Relaxed crystal structures

EuY2O4 (Fd-3m), relaxed in r2SCAN:
{"group": "Fd-3m", "origin": 2, "cell": {"a": 9.732}, "sites": [["Eu", "8a", 0.125, 0.125, 0.125], ["Y", "16d", 0.5, 0.5, 0.5], ["O", "32e", 0.2658, 0.2658, 0.2658]]}

EuHfO3 (Imma), relaxed in r2SCAN:
{"group": "Imma", "cell": {"a": 5.772, "b": 8.107, "c": 5.795}, "sites": [["Eu", "4e", 0, 0.25, 0.513], ["Hf", "4a", 0, 0, 0], ["O", "4e", 0, 0.25, 0.0856], ["O", "8g", 0.25, -0.0474, 0.25]]}

EuSO4 (I41/a), relaxed in r2SCAN:
{"group": "I4_1/a", "origin": 2, "cell": {"a": 5.021, "c": 12.091}, "sites": [["Eu", "4b", 0, 0.25, 0.625], ["S", "4a", 0, 0.25, 0.125], ["O", "16f", 0.0877, 0.0221, 0.1938]]}

EuCO3 (R3m), relaxed in r2SCAN:
{"group": "R3m", "cell": {"a": 5.11, "c": 8.405}, "sites": [["Eu", "3a", 0, 0, 0], ["C", "3a", 0, 0, 0.4408], ["O", "9b", 0.1453, -0.1453, 0.4372]]}

EuSO4 (Cmcm), relaxed in r2SCAN:
{"group": "Cmcm", "cell": {"a": 7.252, "b": 6.499, "c": 7.367}, "sites": [["Eu", "4c", 0, 0.6579, 0.25], ["S", "4c", 0, 0.1588, 0.25], ["O", "8g", 0.1648, 0.024, 0.25], ["O", "8f", 0, 0.2948, 0.0885]]}
